Relaxed point defects in Ag2NIO3 (P212121)

Each is one defect in a periodic cell, named by the atoms that it adds and removes. Nearby atoms may have rearranged, and its site needn't be the most stable one. Unless it was free, the lattice is the bulk crystal's, which may come from another functional.

N in place of one Ag atom (Ag31I16N17O48, charge +1, atomic moments summing to 0.8 μB), loosely relaxed in r2SCAN:
112
Lattice="7.2179 -7.813 0 -7.2179 -7.813 0 0 0 -17.2778" pbc="T T T"
O 4.644 -5.767 -16.938
O -2.671 -5.733 -16.808
I -0.281 -10.543 -16.493
Ag 1.192 -8.006 -16.255
Ag 5.523 -7.996 -16.251
I -0.342 -2.751 -16.338
Ag -1.807 -8.002 -16.223
Ag -5.955 -7.991 -16.124
N 3.679 -5.547 -16.142
O 3.145 -4.392 -16.14
O 3.011 -12.219 -15.982
N -3.627 -5.535 -15.99
O 3.271 -6.451 -15.378
O -3.982 -6.451 -15.211
O -4.848 -9.412 -14.41
Ag 1.552 -4.043 -14.375
O 2.255 -9.3 -14.33
O -2.661 -9.26 -14.231
O 4.441 -9.217 -14.159
I -0.319 -14.324 -14.133
Ag 1.557 -12.001 -14.058
I -0.252 -6.413 -14.142
Ag -1.268 -11.523 -14.045
N -3.828 -8.999 -13.787
N 3.293 -8.886 -13.777
Ag -1.173 -3.553 -13.716
O 3.752 -4.169 -13.271
O -3.358 -4.175 -13.113
O 3.191 -8.072 -12.772
O -3.956 -8.322 -12.736
N 3.586 -4.854 -12.211
N -3.359 -4.923 -12.072
Ag -1.727 -7.893 -12.001
Ag 5.324 -7.712 -12.047
Ag 1.051 -7.604 -11.919
I 0.256 -10.489 -11.785
O 2.405 -5.062 -11.808
O -4.441 -5.32 -11.597
O 4.577 -5.31 -11.588
O -2.246 -5.249 -11.559
I 0.393 -2.323 -11.489
N 0.124 -0.21 -11.404
O 4.054 -10.295 -10.69
O -3.237 -10.367 -10.631
O 4.275 -8.232 -9.956
N -3.54 -9.43 -9.857
N 3.695 -9.372 -9.928
O -2.924 -8.326 -9.884
Ag -1.27 -11.837 -9.797
Ag 1.772 -11.843 -9.699
I 0.395 -14.821 -9.559
Ag -1.163 -4.175 -9.625
Ag 1.886 -4.129 -9.51
I 0.374 -6.617 -9.375
O 2.749 -9.548 -9.104
O -4.483 -9.6 -9.012
O -0.93 -9.859 -8.253
O -0.968 -2.228 -8.181
I -3.435 -5.109 -7.871
I 4.13 -5.095 -7.889
Ag 5.364 -7.712 -7.569
Ag -1.818 -7.626 -7.612
O 0.588 -11.247 -7.496
N 0.026 -10.105 -7.45
Ag -4.737 -7.682 -7.463
Ag 2.413 -7.622 -7.487
O 0.723 -3.353 -7.355
N 0.042 -2.29 -7.398
O 0.335 -1.293 -6.7
O 0.404 -9.233 -6.637
O 1.21 -14.207 -5.687
O 1.238 -6.29 -5.683
O -0.956 -6.367 -5.631
O -0.981 -14.259 -5.545
Ag 2.063 -11.642 -5.485
I -3.311 -9.188 -5.485
I 3.837 -9.176 -5.511
Ag -2.322 -12.005 -5.287
Ag -2.39 -4.181 -5.312
Ag 2.093 -3.776 -5.302
N 0.156 -14.58 -5.109
N 0.168 -6.673 -5.146
O -0.166 -11.411 -4.563
O -0.238 -3.529 -4.6
O 0.224 -15.308 -4.063
O 0.205 -7.395 -4.091
N -0.107 -10.633 -3.544
N -0.176 -2.815 -3.536
Ag -4.844 -8.061 -3.353
Ag 2.354 -8.051 -3.32
O 1.028 -10.296 -3.116
Ag -2.049 -7.685 -3.149
Ag 5.183 -7.714 -3.086
I -3.818 -5.258 -3.099
I 3.421 -5.256 -3.098
O 0.965 -2.506 -3.096
O -1.165 -10.24 -2.996
O -1.227 -2.45 -2.96
O -0.233 -13.086 -1.956
O -0.297 -5.16 -1.909
N 0.082 -14.009 -1.171
O 6.709 -7.318 -1.199
O -0.579 -7.226 -1.209
N 0.037 -6.121 -1.177
Ag -2.346 -11.502 -1.099
Ag 1.896 -11.557 -1.015
Ag -2.377 -3.752 -1.021
Ag 1.874 -3.685 -1.036
I -3.924 -8.98 -0.807
I 3.353 -9.002 -0.799
O 1.018 -5.986 -0.374
O 1.016 -13.829 -0.323

N in place of one I atom (Ag32I15N17O48, charge +4), loosely relaxed in r2SCAN:
112
Lattice="7.2179 -7.813 0 -7.2179 -7.813 0 0 0 -17.2778" pbc="T T T"
O 4.515 -5.678 -16.859
O -2.961 -5.561 -16.687
I -0.57 -10.423 -16.528
I -0.451 -2.611 -16.483
Ag 1.168 -7.982 -16.272
Ag -6.042 -7.98 -16.197
Ag 5.255 -7.972 -16.189
Ag -2.023 -7.84 -16.241
N 3.553 -5.554 -16.029
O 2.915 -4.463 -15.979
N -3.851 -5.476 -15.791
O 2.705 -12.202 -15.677
O 3.267 -6.529 -15.286
O -4.087 -6.449 -15.041
O 4.218 -9.438 -14.252
I -0.311 -14.453 -14.157
O -4.788 -9.305 -14.219
I -0.186 -6.545 -14.213
Ag -1.117 -11.206 -13.974
O -2.605 -9.115 -14.032
Ag -1.005 -3.614 -13.958
Ag 1.762 -4.016 -13.918
O 2.058 -9.515 -13.813
Ag 1.586 -11.933 -13.745
N 3.224 -9.057 -13.609
N -3.78 -8.883 -13.613
O -3.106 -12.013 -13.237
O -3.102 -4.285 -13.23
O 3.346 -8.151 -12.711
O -3.903 -8.174 -12.556
N 0.118 -11.527 -12.416
N -3.306 -4.956 -12.175
N 4.012 -4.943 -12.183
Ag 5.619 -7.953 -11.917
Ag -1.519 -7.732 -11.928
Ag -6.029 -7.612 -11.864
Ag 1.284 -7.429 -11.932
O -4.522 -5.151 -11.828
O 2.837 -5.234 -11.822
I 0.353 -2.668 -11.664
O -2.2 -13.15 -11.571
O -2.359 -5.398 -11.491
O 4.087 -10.344 -10.839
O -2.751 -10.425 -10.714
Ag -0.415 -11.184 -10.546
N -3.193 -9.503 -9.978
N 3.691 -9.479 -10.033
O 4.222 -8.333 -9.968
O -2.622 -8.376 -9.925
Ag 2.005 -4.097 -9.667
Ag 2.077 -11.947 -9.563
Ag -1.124 -4.066 -9.637
I 0.495 -14.268 -9.413
I 0.479 -6.702 -9.425
O -4.23 -9.699 -9.277
O 2.721 -9.755 -9.24
O -0.685 -10.157 -8.641
O -0.953 -1.935 -8.26
I 4.016 -5.123 -7.858
I -3.086 -5.149 -7.828
Ag 5.499 -7.566 -7.724
N 0.066 -10.217 -7.598
Ag -4.825 -7.71 -7.602
Ag -1.735 -7.733 -7.583
Ag 2.498 -7.62 -7.59
O 0.566 -3.317 -7.499
N 0.016 -2.177 -7.456
O 0.832 -11.198 -7.428
O -0.001 -9.271 -6.777
O 0.396 -1.293 -6.661
O 1.198 -14.1 -5.685
O 1.146 -6.335 -5.654
I -3.428 -9.163 -5.599
I 3.741 -9.148 -5.585
O -0.994 -14.23 -5.547
Ag 1.964 -3.841 -5.496
O -1.04 -6.463 -5.422
Ag -2.452 -12.003 -5.311
Ag 1.974 -11.554 -5.238
Ag -2.449 -4.166 -5.221
N 0.161 -14.502 -5.113
N 0.135 -6.729 -5.031
O -0.294 -3.517 -4.604
O -0.333 -11.346 -4.522
O 0.244 -15.222 -4.055
O 0.255 -7.434 -3.969
N -0.234 -2.785 -3.555
N -0.305 -10.604 -3.481
Ag -4.865 -8.121 -3.371
Ag 2.391 -8.102 -3.32
Ag -2.089 -7.674 -3.258
Ag 5.172 -7.648 -3.291
I 3.287 -5.251 -3.1
I -3.936 -5.239 -3.054
O 0.898 -2.489 -3.089
O 0.815 -10.298 -2.994
O -1.382 -10.206 -2.963
O -1.299 -2.389 -3.017
O -0.466 -13.055 -1.935
O -0.507 -5.141 -1.904
N -0.119 -13.981 -1.17
O 6.54 -7.295 -1.187
O -0.8 -7.183 -1.15
N -0.157 -6.096 -1.169
Ag -2.485 -11.563 -1.143
Ag -2.454 -3.734 -1.118
Ag 1.719 -3.764 -1.022
Ag 1.694 -11.603 -0.929
I 3.138 -9.096 -0.751
I -4.099 -9.027 -0.765
O 0.869 -5.964 -0.419
O 0.842 -13.773 -0.337

N in place of one I atom (Ag32I15N17O48, charge +1, atomic moments summing to 0.8 μB), loosely relaxed in r2SCAN:
112
Lattice="7.2179 -7.813 0 -7.2179 -7.813 0 0 0 -17.2778" pbc="T T T"
O 4.652 -5.682 -16.932
O -2.581 -5.628 -16.87
I -0.291 -2.673 -16.492
I -0.438 -10.541 -16.379
Ag 1.173 -8.018 -16.313
Ag -5.946 -7.96 -16.18
Ag 5.533 -7.944 -16.241
Ag -1.808 -7.99 -16.147
N 3.735 -5.559 -16.051
N -3.557 -5.543 -16.06
O 2.968 -12.299 -16.024
O 3.049 -4.493 -16.023
O -3.819 -6.522 -15.31
O 3.533 -6.492 -15.24
O 2.408 -9.429 -14.356
O -4.75 -9.328 -14.222
O 4.599 -9.27 -14.236
I -0.021 -6.474 -14.2
I -0.031 -14.371 -13.996
Ag 1.661 -11.842 -13.971
Ag 1.746 -4.053 -13.988
Ag -1.014 -3.663 -13.975
Ag -1.135 -11.574 -13.874
O -2.612 -9.065 -13.799
N 3.451 -9.008 -13.797
N -3.833 -8.859 -13.512
O -3.158 -4.286 -13.297
O -3.243 -12.097 -13.068
O 3.356 -8.276 -12.747
O -4.084 -8.154 -12.481
N -3.257 -5.011 -12.252
N 3.894 -5.098 -12.075
Ag 1.177 -7.857 -12.039
Ag 5.626 -7.955 -11.929
Ag -1.609 -7.975 -11.775
O -4.408 -5.253 -11.805
O -2.222 -5.452 -11.688
O 2.747 -5.426 -11.675
I 0.266 -2.439 -11.724
I 0.207 -10.578 -11.545
O 4.939 -5.533 -11.542
Ag -6.065 -7.261 -11.374
O 4.075 -10.432 -10.78
O -3.483 -10.423 -10.365
N 3.636 -9.572 -9.996
O 4.103 -8.4 -9.955
Ag -1.132 -4.119 -9.793
Ag 1.75 -4.092 -9.766
N 0.86 -13.845 -9.691
N -3.739 -9.378 -9.734
O -2.952 -8.384 -9.749
Ag 1.86 -11.984 -9.623
I 0.339 -6.74 -9.49
O 2.674 -9.873 -9.195
O -4.822 -9.3 -9.057
Ag -0.858 -12.95 -8.877
O -0.976 -1.895 -8.396
O -0.98 -10.494 -8.108
Ag -5.428 -7.218 -8.095
I -3.212 -5.173 -7.967
Ag 5.308 -7.616 -7.761
I 3.8 -5.155 -7.833
Ag -1.74 -7.763 -7.632
Ag 2.306 -7.798 -7.614
N -0.039 -2.142 -7.564
O 0.439 -3.311 -7.509
N 0.044 -10.29 -7.399
O 0.909 -11.215 -7.272
O 0.214 -9.174 -6.835
O 0.385 -1.225 -6.823
O 1.265 -14.193 -5.84
O -0.929 -14.117 -5.787
I -3.483 -9.04 -5.689
O 1.147 -6.285 -5.726
I 3.832 -9.128 -5.584
O -1.041 -6.382 -5.541
Ag 1.946 -3.629 -5.486
N 0.166 -14.478 -5.287
Ag -2.493 -11.758 -5.318
Ag -2.395 -4.184 -5.332
Ag 2.053 -11.56 -5.19
N 0.118 -6.69 -5.138
O -0.3 -11.298 -4.582
O -0.289 -3.457 -4.619
O 0.166 -15.143 -4.198
O 0.213 -7.452 -4.115
N -0.237 -2.733 -3.559
N -0.264 -10.58 -3.518
Ag -4.906 -8.042 -3.398
Ag 2.365 -8.035 -3.367
Ag -2.099 -7.698 -3.226
Ag 5.138 -7.524 -3.217
I 3.308 -5.186 -3.169
I -3.886 -5.215 -3.084
O 0.899 -2.419 -3.111
O 0.862 -10.278 -3.043
O -1.335 -10.206 -2.981
O -1.296 -2.362 -3.003
O -0.388 -13.015 -1.98
O -0.452 -5.244 -2.031
O -0.636 -7.295 -1.265
O 6.623 -7.273 -1.281
N -0.072 -6.161 -1.266
N -0.04 -13.947 -1.221
Ag -2.46 -11.485 -1.081
Ag -2.412 -3.65 -1.068
Ag 1.819 -3.722 -1.025
Ag 1.793 -11.496 -0.941
I 3.241 -8.953 -0.81
I -3.956 -8.928 -0.848
O 0.902 -5.957 -0.466
O 0.888 -13.755 -0.367

N in place of one O atom (Ag32I16N17O47, charge +1), relaxed in r2SCAN:
112
Lattice="7.2179 -7.813 0 -7.2179 -7.813 0 0 0 -17.2778" pbc="T T T"
O 4.582 -5.661 -16.882
O -2.623 -5.637 -16.882
I -0.314 -10.526 -16.464
I -0.281 -2.708 -16.477
Ag -1.771 -7.97 -16.258
Ag -6.004 -7.999 -16.206
Ag 1.224 -7.987 -16.212
Ag 5.453 -7.959 -16.234
O 2.957 -12.255 -16.054
N -3.616 -5.531 -16.09
N 3.598 -5.528 -16.085
O 2.965 -4.429 -16.067
O -3.936 -6.505 -15.371
O 3.268 -6.479 -15.34
O -4.839 -9.275 -14.314
O 2.382 -9.289 -14.314
I -0.238 -14.29 -14.169
O -2.645 -9.232 -14.226
O 4.577 -9.245 -14.21
I -0.238 -6.486 -14.179
Ag 1.538 -11.833 -14.057
Ag 1.54 -4.034 -14.077
Ag -1.252 -11.459 -13.926
Ag -1.251 -3.67 -13.933
N -3.771 -8.905 -13.766
N 3.446 -8.919 -13.758
O -3.402 -4.282 -13.223
O 3.818 -4.267 -13.223
O -3.814 -8.17 -12.718
O 3.397 -8.185 -12.71
N -3.45 -5.005 -12.165
N 3.768 -5.001 -12.173
Ag -5.964 -7.573 -11.985
Ag 1.254 -7.554 -11.98
Ag -1.545 -7.933 -11.815
Ag 5.673 -7.936 -11.832
I 0.235 -2.573 -11.751
I 0.225 -10.373 -11.732
O -4.58 -5.318 -11.705
O 2.635 -5.323 -11.724
O -2.386 -5.375 -11.614
O 4.828 -5.371 -11.615
O -3.291 -10.368 -10.603
O 3.961 -10.381 -10.606
O -3.016 -8.32 -9.856
O 4.229 -8.334 -9.854
N -3.62 -9.433 -9.837
N 3.628 -9.45 -9.839
Ag -1.218 -11.88 -9.71
Ag 1.77 -11.882 -9.652
Ag -1.208 -4.095 -9.72
Ag 1.751 -4.073 -9.678
I 0.317 -14.44 -9.458
I 0.319 -6.655 -9.434
O -4.583 -9.599 -9.016
O 2.668 -9.621 -9.017
O -0.987 -9.911 -8.17
O -0.968 -2.107 -8.205
I 3.919 -5.074 -7.859
I -3.246 -5.081 -7.812
Ag -1.828 -7.653 -7.561
Ag -4.837 -7.602 -7.577
Ag 2.421 -7.608 -7.589
Ag 5.432 -7.637 -7.599
O 0.618 -11.193 -7.413
N 0.012 -10.078 -7.395
O 0.577 -3.432 -7.396
N -0.006 -2.305 -7.393
O 0.376 -9.15 -6.638
O 0.348 -1.391 -6.613
O 1.221 -14.12 -5.778
O -0.994 -14.213 -5.591
O 1.199 -6.37 -5.642
Ag 2.029 -11.716 -5.473
I 3.87 -9.16 -5.53
I -3.441 -9.131 -5.481
Ag 2.065 -3.869 -5.477
Ag -2.326 -11.954 -5.354
O -0.976 -6.522 -5.369
Ag -2.387 -4.202 -5.258
N 0.183 -14.523 -5.149
N 0.205 -6.788 -5.005
O -0.208 -11.349 -4.584
O -0.223 -3.629 -4.557
N 0.267 -15.226 -4.101
O 0.359 -7.511 -3.963
N -0.152 -10.618 -3.53
N -0.157 -2.86 -3.541
Ag -5.025 -7.961 -3.361
Ag 5.454 -7.735 -3.367
Ag 2.59 -7.946 -3.329
Ag -2.067 -7.767 -3.212
O 0.973 -10.311 -3.071
I 3.406 -5.176 -3.109
O 0.973 -2.524 -3.103
O -1.221 -10.238 -2.984
I -3.915 -5.238 -3.05
O -1.22 -2.456 -2.995
O -0.39 -13.038 -1.998
O -0.409 -5.247 -1.984
O 6.562 -7.286 -1.285
N -0.06 -13.974 -1.242
O -0.685 -7.294 -1.238
N -0.06 -6.193 -1.239
Ag -2.361 -3.693 -1.065
Ag -2.393 -11.462 -1.046
Ag 1.818 -11.53 -0.989
Ag 1.842 -3.758 -1.012
I -3.948 -8.933 -0.885
I 3.312 -9.004 -0.814
O 0.939 -6.049 -0.46
O 0.886 -13.821 -0.405

N in place of one O atom (Ag32I16N17O47, charge -1), loosely relaxed in r2SCAN:
112
Lattice="7.2179 -7.813 0 -7.2179 -7.813 0 0 0 -17.2778" pbc="T T T"
O -2.702 -5.669 -16.855
O 4.566 -5.683 -16.891
I -0.338 -10.562 -16.488
I -0.331 -2.778 -16.496
Ag -1.766 -7.968 -16.315
Ag 5.458 -8.005 -16.308
Ag -6.035 -8.015 -16.206
Ag 1.182 -8.028 -16.249
N 3.59 -5.536 -16.088
O 2.969 -4.429 -16.075
O 2.936 -12.225 -16.008
N -3.662 -5.518 -16.031
O -3.98 -6.456 -15.265
O 3.253 -6.475 -15.332
O 2.36 -9.35 -14.37
O -4.84 -9.317 -14.359
O -2.646 -9.303 -14.355
O 4.554 -9.316 -14.307
I -0.3 -14.299 -14.23
I -0.243 -6.561 -14.189
Ag 1.546 -4.109 -14.101
Ag 1.561 -11.863 -13.986
Ag -1.255 -3.762 -13.971
Ag -1.195 -11.373 -13.884
N -3.746 -8.976 -13.841
N 3.435 -8.966 -13.847
O 3.872 -4.257 -13.271
O -3.38 -4.303 -13.197
O -3.745 -8.274 -12.771
O 3.404 -8.194 -12.826
Ag -5.94 -7.635 -12.205
N -3.438 -5.118 -12.2
N 3.809 -5.004 -12.226
Ag 1.285 -7.692 -12.005
Ag 5.662 -8.037 -11.877
Ag -1.484 -8.136 -11.815
O -4.56 -5.485 -11.794
O 2.67 -5.351 -11.814
I 0.261 -2.637 -11.83
I 0.301 -10.488 -11.663
O -2.37 -5.516 -11.67
O 4.858 -5.357 -11.645
O 4.068 -10.371 -10.689
O -3.283 -10.474 -10.648
O 4.184 -8.3 -9.975
N -3.605 -9.529 -9.886
N 3.688 -9.483 -9.889
O -2.98 -8.43 -9.907
Ag -1.237 -4.144 -9.834
Ag 1.743 -4.144 -9.694
I 0.278 -14.758 -9.632
Ag -1.29 -11.773 -9.605
I 0.412 -6.688 -9.535
O -4.569 -9.68 -9.068
O 2.835 -9.725 -8.996
Ag 1.053 -12.636 -8.293
O -0.983 -2.151 -8.283
O -0.782 -9.939 -8.147
I -3.084 -5.189 -7.887
Ag 5.313 -7.633 -7.775
I 3.903 -5.11 -7.84
Ag -4.727 -7.607 -7.702
Ag -1.686 -7.727 -7.58
Ag 2.32 -7.773 -7.532
N -0.012 -2.297 -7.475
O 0.583 -3.42 -7.431
N 0.187 -9.981 -7.238
N 0.915 -10.964 -7.021
O 0.344 -1.349 -6.74
O 0.315 -8.848 -6.575
O 1.338 -14.172 -5.736
O -0.854 -14.085 -5.715
O 1.187 -6.216 -5.578
I -3.425 -9.125 -5.53
I 4.063 -8.985 -5.508
Ag 2.025 -3.712 -5.466
Ag -2.384 -11.898 -5.385
Ag -2.342 -4.089 -5.421
O -0.993 -6.33 -5.33
N 0.235 -14.454 -5.21
Ag 2.106 -11.276 -5.192
N 0.177 -6.627 -4.965
O -0.232 -3.467 -4.553
O -0.36 -11.353 -4.367
O 0.214 -15.144 -4.126
O 0.301 -7.386 -3.94
N -0.187 -2.739 -3.501
N -0.285 -10.543 -3.394
Ag 2.421 -8.06 -3.356
Ag -4.881 -7.98 -3.361
Ag -2.084 -7.641 -3.261
Ag 5.193 -7.509 -3.21
I -3.892 -5.109 -3.167
I 3.37 -5.142 -3.109
O 0.861 -10.211 -2.969
O 0.943 -2.408 -3.048
O -1.327 -10.091 -2.853
O -1.25 -2.377 -2.943
O -0.373 -13.039 -1.977
O -0.391 -5.196 -1.993
N -0.01 -13.966 -1.222
O 6.624 -7.283 -1.249
O -0.708 -7.232 -1.239
N -0.061 -6.142 -1.239
Ag -2.421 -3.69 -1.078
Ag 1.839 -11.508 -0.997
Ag -2.455 -11.44 -1.046
Ag 1.825 -3.698 -1.043
I -3.988 -8.885 -0.813
I 3.289 -8.948 -0.805
O 0.932 -6.01 -0.454
O 0.954 -13.792 -0.411

I in place of one Ag atom (Ag31I17N16O48, charge +2), relaxed in r2SCAN:
112
Lattice="7.2179 -7.813 0 -7.2179 -7.813 0 0 0 -17.2778" pbc="T T T"
O 4.455 -5.826 -16.864
O -2.599 -5.863 -16.599
I -0.554 -2.739 -16.61
I -0.53 -10.429 -16.383
Ag -5.999 -7.993 -16.172
Ag -1.881 -8.036 -16.213
Ag 5.454 -7.99 -16.242
Ag 1.083 -7.942 -15.995
N 3.52 -5.589 -16.021
O 2.989 -4.441 -16.006
N -3.514 -5.638 -15.717
O -3.901 -4.462 -15.54
O 3.151 -6.491 -15.237
O -3.979 -6.603 -15.07
O -4.812 -9.375 -14.301
O 2.329 -9.329 -14.32
I -0.219 -14.309 -14.232
O 4.524 -9.239 -14.245
O -2.63 -9.247 -14.063
I -0.301 -6.453 -14.061
Ag 1.531 -4.056 -14.001
Ag -1.287 -3.617 -14.002
Ag -1.231 -11.522 -13.855
Ag 1.597 -11.934 -13.822
N 3.394 -8.942 -13.772
N -3.802 -8.971 -13.677
O 3.819 -4.304 -13.205
O -3.324 -4.241 -12.949
O 3.347 -8.229 -12.713
O -3.927 -8.25 -12.632
N 3.787 -5.056 -12.169
Ag -6.046 -7.59 -11.986
N -3.392 -5.062 -11.979
Ag 1.244 -7.572 -11.922
Ag -1.585 -7.971 -11.789
Ag 5.611 -7.998 -11.775
I 0.194 -2.586 -11.779
I 0.23 -10.404 -11.699
O 2.665 -5.378 -11.695
O -4.535 -5.413 -11.568
O 4.863 -5.442 -11.648
O -2.344 -5.5 -11.441
O -3.273 -10.424 -10.625
O 3.963 -10.373 -10.6
N -3.632 -9.489 -9.873
O -3.026 -8.375 -9.871
O 4.116 -8.315 -9.854
N 3.574 -9.461 -9.842
Ag -1.273 -11.896 -9.716
Ag -1.206 -4.126 -9.702
Ag 1.743 -4.098 -9.692
Ag 1.74 -11.9 -9.641
I 0.271 -14.45 -9.49
I 0.336 -6.64 -9.404
O -4.622 -9.651 -9.088
O 2.608 -9.672 -9.033
O -1.025 -2.128 -8.28
O -1.01 -9.873 -8.233
I 3.927 -5.083 -7.867
I -3.374 -5.109 -7.843
Ag -1.883 -7.645 -7.684
Ag 2.394 -7.656 -7.584
Ag -4.882 -7.643 -7.634
Ag 5.381 -7.619 -7.65
O 0.541 -11.208 -7.465
N -0.041 -2.258 -7.482
N -0.038 -10.079 -7.435
O 0.575 -3.365 -7.444
O 0.3 -1.294 -6.754
O 0.329 -9.181 -6.645
O -0.9 -6.297 -5.783
O 1.297 -6.231 -5.754
O 1.269 -14.184 -5.661
O -0.926 -14.206 -5.569
Ag 2.07 -11.563 -5.609
I -3.411 -9.201 -5.61
I 3.935 -9.147 -5.593
Ag 2.046 -3.775 -5.537
Ag -2.349 -4.121 -5.39
Ag -2.378 -12.018 -5.342
N 0.197 -6.588 -5.251
N 0.199 -14.523 -5.105
O -0.248 -11.487 -4.622
O -0.215 -3.526 -4.592
O 0.206 -7.279 -4.172
O 0.236 -15.227 -4.028
N -0.079 -10.544 -3.776
O 1.076 -10.074 -3.65
Ag 2.399 -7.849 -3.601
N -0.179 -2.805 -3.535
Ag -4.857 -8.228 -3.388
Ag -1.957 -7.871 -3.378
Ag 5.204 -7.577 -3.26
I -3.573 -5.536 -3.28
O -1.054 -10.124 -3.095
I 3.403 -5.162 -3.055
O 0.95 -2.486 -3.068
O -1.246 -2.447 -2.981
O -0.399 -12.956 -1.983
O -0.214 -5.202 -1.897
N 0.103 -13.83 -1.264
O -0.371 -14.991 -1.164
O -0.586 -7.264 -1.224
N 0.067 -6.192 -1.16
Ag -2.292 -4.137 -1.189
Ag -2.446 -11.544 -1.017
I 2.13 -11.329 -0.902
I 3.091 -8.721 -0.885
Ag 1.783 -3.7 -0.948
I -4.026 -8.976 -0.743
O 1.169 -13.572 -0.557
O 1.026 -6.075 -0.33

I in place of one Ag atom (Ag31I17N16O48, charge +1, atomic moments summing to 0.8 μB), loosely relaxed in r2SCAN:
112
Lattice="7.2179 -7.813 0 -7.2179 -7.813 0 0 0 -17.2778" pbc="T T T"
O 4.441 -5.824 -16.872
O -2.592 -5.837 -16.619
I -0.54 -2.74 -16.616
I -0.589 -10.491 -16.334
Ag -1.894 -8.05 -16.19
Ag -5.982 -7.975 -16.196
Ag 5.474 -7.98 -16.235
Ag 1.041 -7.99 -16.02
N 3.516 -5.589 -16.018
O 2.985 -4.441 -15.999
N -3.51 -5.635 -15.743
O -3.912 -4.468 -15.542
O 3.154 -6.49 -15.232
O -3.971 -6.613 -15.105
O -4.872 -9.353 -14.273
O 2.326 -9.338 -14.339
O 4.518 -9.235 -14.251
I -0.227 -14.302 -14.238
O -2.688 -9.264 -14.05
I -0.295 -6.452 -14.058
Ag 1.518 -4.052 -14.013
Ag -1.303 -3.624 -14.019
Ag 1.577 -11.915 -13.842
Ag -1.26 -11.521 -13.812
N 3.384 -8.939 -13.787
N -3.849 -8.96 -13.661
O 3.796 -4.317 -13.181
O -3.341 -4.231 -12.952
O 3.326 -8.221 -12.733
O -3.956 -8.222 -12.624
N 3.768 -5.074 -12.149
Ag -6.092 -7.587 -11.988
N -3.416 -5.057 -11.987
Ag 1.214 -7.576 -11.922
Ag -1.607 -7.974 -11.819
Ag 5.587 -8.03 -11.787
I 0.16 -2.605 -11.778
I 0.227 -10.399 -11.701
O 2.65 -5.396 -11.669
O 4.846 -5.464 -11.634
O -4.561 -5.406 -11.582
O -2.37 -5.504 -11.45
O -3.286 -10.421 -10.645
O 3.934 -10.367 -10.604
N -3.636 -9.495 -9.88
O -3.028 -8.382 -9.871
O 4.112 -8.309 -9.863
N 3.563 -9.454 -9.837
Ag -1.246 -11.92 -9.717
Ag -1.21 -4.13 -9.696
Ag 1.725 -4.106 -9.689
Ag 1.723 -11.912 -9.648
I 0.259 -14.482 -9.473
I 0.329 -6.664 -9.397
O -4.621 -9.662 -9.089
O 2.618 -9.659 -9.008
O -1.017 -2.107 -8.274
O -0.992 -9.889 -8.232
I -3.357 -5.098 -7.876
I 3.931 -5.059 -7.853
Ag -1.887 -7.646 -7.675
Ag 5.364 -7.616 -7.657
Ag -4.859 -7.65 -7.642
Ag 2.408 -7.645 -7.568
O 0.551 -11.226 -7.451
N -0.043 -2.269 -7.471
N -0.027 -10.095 -7.428
O 0.543 -3.395 -7.443
O 0.322 -1.328 -6.729
O 0.336 -9.196 -6.638
O -0.881 -6.297 -5.782
O 1.258 -14.199 -5.684
O 1.315 -6.222 -5.736
O -0.933 -14.204 -5.575
Ag 2.101 -11.577 -5.6
I -3.391 -9.209 -5.616
I 3.947 -9.13 -5.563
Ag 2.049 -3.749 -5.562
Ag -2.332 -4.09 -5.426
Ag -2.381 -12.002 -5.343
N 0.212 -6.592 -5.245
N 0.192 -14.53 -5.119
O -0.234 -11.498 -4.61
O -0.198 -3.533 -4.587
O 0.22 -7.3 -4.179
O 0.235 -15.232 -4.039
N -0.064 -10.548 -3.771
O 1.088 -10.07 -3.659
Ag 2.412 -7.838 -3.601
N -0.168 -2.814 -3.529
Ag -4.844 -8.217 -3.399
Ag -1.956 -7.859 -3.324
I -3.549 -5.533 -3.337
Ag 5.214 -7.558 -3.218
O -1.034 -10.131 -3.081
O 0.957 -2.49 -3.059
I 3.43 -5.146 -3.046
O -1.239 -2.456 -2.982
O -0.351 -12.943 -1.982
O -0.207 -5.236 -1.927
N 0.158 -13.809 -1.26
O -0.551 -7.29 -1.213
N 0.074 -6.199 -1.157
Ag -2.271 -4.124 -1.216
O -0.328 -14.967 -1.148
Ag -2.415 -11.522 -1.023
I 2.199 -11.253 -0.896
I 3.118 -8.656 -0.88
Ag 1.804 -3.707 -0.934
I -4.023 -8.969 -0.779
O 1.228 -13.545 -0.577
O 1.009 -6.043 -0.308
